Relaxed structures: P63/mmc Ru(0001) on Cmme Pb2OClF(001)

12 cells of Ru(0001) on 2 of Pb2OClF(001), with [5-4-10] along [1-10]; the film is strained by −1.7% and −4.1% in the plane and +1.5% along its normal. The learned potential PET-MAD placed the film on the substrate, for up to three pairs of terminations. DFT then relaxed up to 6 Å on each side of the interface, with the rest of the substrate held and the rest of the film rigid, and the same atoms of each slab alone.

The interface (16 Cl, 16 F, 16 O, 32 Pb and 72 Ru atoms), relaxed in r2SCAN+rVV10:
152
Lattice="-2.8633 6.2337 0 -8.5898 -6.2337 0 0 0 48" pbc="T T F"
F -9.99 -0.018 6.63
F -4.263 -0.018 6.63
Pb -5.599 -1.282 8.025
Pb -8.711 1.283 8.025
Pb -2.984 1.283 8.025
Pb -2.736 4.951 8.025
Cl -8.589 -3.114 8.153
Cl -5.725 3.12 8.153
O -7.158 0 9.217
O -1.432 0 9.217
O -10.021 0.002 9.378
O -4.294 0.002 9.378
Pb -8.639 -4.932 10.593
Cl -5.721 -3.104 10.566
Pb -8.541 -1.303 10.592
Pb -2.814 -1.303 10.592
Pb -5.776 1.301 10.593
Cl -2.857 3.129 10.566
F -10.021 0 12.213
F -7.158 0 12.213
F -4.295 0 12.213
F -1.432 0 12.213
Cl -8.59 -3.117 13.801
Pb -5.726 -1.303 13.808
Pb -8.59 1.303 13.808
Pb -2.863 1.303 13.808
Cl -5.726 3.117 13.801
Pb -2.863 4.931 13.808
O -10.021 0 15.08
O -7.158 0 15.08
O -4.295 0 15.08
O -1.432 0 15.08
Pb -8.59 -4.931 16.352
Cl -5.726 -3.117 16.36
Pb -8.59 -1.303 16.352
Pb -2.863 -1.303 16.352
Pb -5.726 1.303 16.352
Cl -2.863 3.117 16.36
F -10.021 0 17.947
F -7.158 0 17.947
F -4.295 0 17.947
F -1.432 0 17.947
Cl -8.59 -3.117 19.535
Pb -5.726 -1.303 19.543
Pb -8.59 1.303 19.543
Pb -2.863 1.303 19.543
Cl -5.726 3.117 19.535
Pb -2.863 4.931 19.543
O -10.021 0 20.815
O -7.158 0 20.815
O -4.295 0 20.815
O -1.432 0 20.815
Pb -8.59 -4.931 22.087
Cl -5.726 -3.117 22.094
Pb -8.59 -1.303 22.087
Pb -2.863 -1.303 22.087
Pb -5.726 1.303 22.087
Cl -2.863 3.117 22.094
F -10.021 0 23.682
F -7.158 0 23.682
F -4.295 0 23.682
F -1.432 0 23.682
Cl -8.593 -3.134 25.208
Pb -5.772 -1.293 25.214
Pb -2.812 1.277 25.234
Cl -5.726 3.11 25.187
Pb -8.634 1.284 25.345
Pb -2.827 4.929 25.333
O -4.298 -0.013 26.351
O -7.142 0.017 26.551
O -1.449 -0.047 26.559
O -10.018 -0.026 26.671
Pb -2.984 -1.321 27.739
Pb -5.619 1.298 27.737
Pb -8.665 -5.032 27.944
Pb -8.489 -1.294 27.896
Cl -5.623 -3.558 28.075
Cl -2.951 3.543 28.092
F -5.447 -0.828 28.607
F -3.188 0.811 28.606
Ru -5.17 -3.404 30.601
Ru -3.459 3.406 30.608
Ru -7.306 -4.937 30.702
Ru -7.565 -2.339 30.714
Ru -2.985 -1.827 30.697
Ru -9.922 -1.262 30.699
Ru -5.405 -0.782 30.694
Ru -0.849 -0.251 30.693
Ru -7.795 0.246 30.698
Ru -3.235 0.791 30.691
Ru -5.646 1.832 30.702
Ru -1.079 2.343 30.714
Ru -8.814 -5.119 32.761
Ru -6.657 -3.552 32.802
Ru -9.042 -2.52 32.787
Ru -4.514 -2.012 32.754
Ru -6.901 -0.957 32.782
Ru -2.363 -0.448 32.786
Ru -9.283 0.078 32.785
Ru -4.748 0.598 32.766
Ru -7.135 1.639 32.759
Ru -2.61 2.159 32.773
Ru -4.985 3.201 32.76
Ru -2.846 4.748 32.781
Ru -7.302 -4.933 34.934
Ru -5.147 -3.376 34.932
Ru -7.536 -2.336 34.936
Ru -3.008 -1.822 34.928
Ru -9.928 -1.296 34.937
Ru -5.388 -0.778 34.928
Ru -0.859 -0.26 34.938
Ru -7.774 0.263 34.938
Ru -3.244 0.78 34.929
Ru -5.631 1.814 34.925
Ru -1.103 2.337 34.934
Ru -3.483 3.375 34.927
Ru -8.803 -5.122 37.109
Ru -6.655 -3.563 37.109
Ru -9.041 -2.525 37.109
Ru -4.508 -2.005 37.109
Ru -6.894 -0.966 37.109
Ru -2.36 -0.447 37.109
Ru -9.28 0.073 37.109
Ru -4.746 0.592 37.109
Ru -7.132 1.631 37.109
Ru -2.599 2.151 37.109
Ru -4.985 3.19 37.109
Ru -2.837 4.748 37.109
Ru -7.298 -4.938 39.279
Ru -5.151 -3.379 39.279
Ru -7.537 -2.34 39.279
Ru -3.003 -1.821 39.279
Ru -9.923 -1.302 39.279
Ru -5.389 -0.782 39.279
Ru -0.856 -0.263 39.279
Ru -7.776 0.257 39.279
Ru -3.242 0.776 39.279
Ru -5.628 1.815 39.279
Ru -1.095 2.335 39.279
Ru -3.481 3.374 39.279
Ru -8.8 -5.125 41.372
Ru -6.652 -3.566 41.372
Ru -9.039 -2.527 41.372
Ru -4.505 -2.008 41.372
Ru -6.891 -0.969 41.372
Ru -2.358 -0.449 41.372
Ru -9.277 0.07 41.372
Ru -4.744 0.59 41.372
Ru -7.13 1.629 41.372
Ru -2.596 2.148 41.372
Ru -4.982 3.187 41.372
Ru -2.835 4.745 41.372

The slab of Cmme Pb2OClF(001) alone (16 Cl, 16 F, 16 O and 32 Pb atoms), relaxed in r2SCAN+rVV10:
80
Lattice="-2.8633 6.2337 0 -8.5898 -6.2337 0 0 0 35.84" pbc="T T F"
F -9.99 -0.018 6.604
F -4.263 -0.018 6.604
Pb -5.599 -1.282 8
Pb -8.711 1.283 7.999
Pb -2.984 1.283 7.999
Pb -2.736 4.951 8
Cl -8.589 -3.114 8.127
Cl -5.725 3.12 8.127
O -7.158 0 9.191
O -1.432 0 9.191
O -10.021 0.002 9.352
O -4.294 0.002 9.352
Cl -5.721 -3.104 10.54
Cl -2.857 3.129 10.54
Pb -8.639 -4.932 10.567
Pb -8.541 -1.303 10.566
Pb -2.814 -1.303 10.566
Pb -5.776 1.301 10.567
F -10.021 0 12.187
F -7.158 0 12.187
F -4.295 0 12.187
F -1.432 0 12.187
Cl -8.59 -3.117 13.775
Pb -5.726 -1.303 13.782
Pb -8.59 1.303 13.782
Pb -2.863 1.303 13.782
Cl -5.726 3.117 13.775
Pb -2.863 4.931 13.782
O -10.021 0 15.054
O -7.158 0 15.054
O -4.295 0 15.054
O -1.432 0 15.054
Pb -8.59 -4.931 16.326
Cl -5.726 -3.117 16.334
Pb -8.59 -1.303 16.326
Pb -2.863 -1.303 16.326
Pb -5.726 1.303 16.326
Cl -2.863 3.117 16.334
F -10.021 0 17.922
F -7.158 0 17.922
F -4.295 0 17.922
F -1.432 0 17.922
Cl -8.59 -3.117 19.509
Pb -5.726 -1.303 19.517
Pb -8.59 1.303 19.517
Pb -2.863 1.303 19.517
Cl -5.726 3.117 19.509
Pb -2.863 4.931 19.517
O -10.021 0 20.789
O -7.158 0 20.789
O -4.295 0 20.789
O -1.432 0 20.789
Pb -8.59 -4.931 22.061
Cl -5.726 -3.117 22.068
Pb -8.59 -1.303 22.061
Pb -2.863 -1.303 22.061
Pb -5.726 1.303 22.061
Cl -2.863 3.117 22.068
F -10.021 0 23.656
F -7.158 0 23.656
F -4.295 0 23.656
F -1.432 0 23.656
Cl -8.59 -3.112 25.301
Pb -5.679 -1.301 25.265
Pb -8.641 1.304 25.264
Pb -2.914 1.304 25.264
Cl -5.727 3.122 25.301
Pb -2.815 4.933 25.265
O -7.16 0.002 26.473
O -1.435 0.002 26.473
O -10.024 0.003 26.63
O -4.297 0.003 26.63
Cl -5.728 -3.115 27.704
Cl -2.865 3.119 27.704
Pb -8.718 -4.95 27.82
Pb -8.466 -1.279 27.821
Pb -2.739 -1.279 27.821
Pb -5.854 1.284 27.82
F -7.155 -0.001 29.203
F -1.429 -0.001 29.203

The strained slab of P63/mmc Ru(0001) alone (72 Ru atoms), relaxed in r2SCAN+rVV10:
72
Lattice="-2.8633 6.2337 0 -8.5898 -6.2337 0 0 0 24" pbc="T T F"
Ru -7.299 -4.943 6.657
Ru -5.152 -3.385 6.657
Ru -7.538 -2.346 6.657
Ru -3.004 -1.826 6.657
Ru -9.924 -1.307 6.657
Ru -5.39 -0.787 6.657
Ru -0.857 -0.268 6.657
Ru -7.776 0.252 6.657
Ru -3.243 0.771 6.657
Ru -5.629 1.81 6.657
Ru -1.095 2.33 6.657
Ru -3.481 3.369 6.657
Ru -8.805 -5.127 8.746
Ru -6.657 -3.569 8.746
Ru -9.043 -2.53 8.746
Ru -4.51 -2.01 8.746
Ru -6.896 -0.971 8.746
Ru -2.362 -0.452 8.746
Ru -9.282 0.068 8.746
Ru -4.748 0.587 8.746
Ru -7.134 1.626 8.746
Ru -2.601 2.146 8.746
Ru -4.987 3.184 8.746
Ru -2.839 4.743 8.746
Ru -7.298 -4.944 10.896
Ru -5.151 -3.386 10.896
Ru -7.537 -2.347 10.896
Ru -3.004 -1.827 10.896
Ru -9.923 -1.308 10.896
Ru -5.389 -0.788 10.896
Ru -0.856 -0.269 10.896
Ru -7.776 0.251 10.896
Ru -3.242 0.77 10.896
Ru -5.628 1.809 10.896
Ru -1.095 2.329 10.896
Ru -3.481 3.368 10.896
Ru -8.803 -5.127 13.075
Ru -6.656 -3.569 13.075
Ru -9.042 -2.53 13.075
Ru -4.508 -2.011 13.075
Ru -6.894 -0.972 13.075
Ru -2.361 -0.452 13.075
Ru -9.28 0.067 13.075
Ru -4.747 0.587 13.075
Ru -7.133 1.626 13.075
Ru -2.599 2.145 13.075
Ru -4.985 3.184 13.075
Ru -2.838 4.743 13.075
Ru -7.299 -4.943 15.245
Ru -5.151 -3.385 15.245
Ru -7.537 -2.346 15.245
Ru -3.004 -1.827 15.245
Ru -9.924 -1.307 15.245
Ru -5.39 -0.788 15.245
Ru -0.857 -0.268 15.245
Ru -7.776 0.251 15.245
Ru -3.243 0.771 15.245
Ru -5.629 1.81 15.245
Ru -1.095 2.329 15.245
Ru -3.481 3.368 15.245
Ru -8.8 -5.13 17.338
Ru -6.653 -3.572 17.338
Ru -9.039 -2.533 17.338
Ru -4.506 -2.013 17.338
Ru -6.892 -0.974 17.338
Ru -2.358 -0.455 17.338
Ru -9.278 0.065 17.338
Ru -4.744 0.584 17.338
Ru -7.13 1.623 17.338
Ru -2.597 2.143 17.338
Ru -4.983 3.182 17.338
Ru -2.835 4.74 17.338
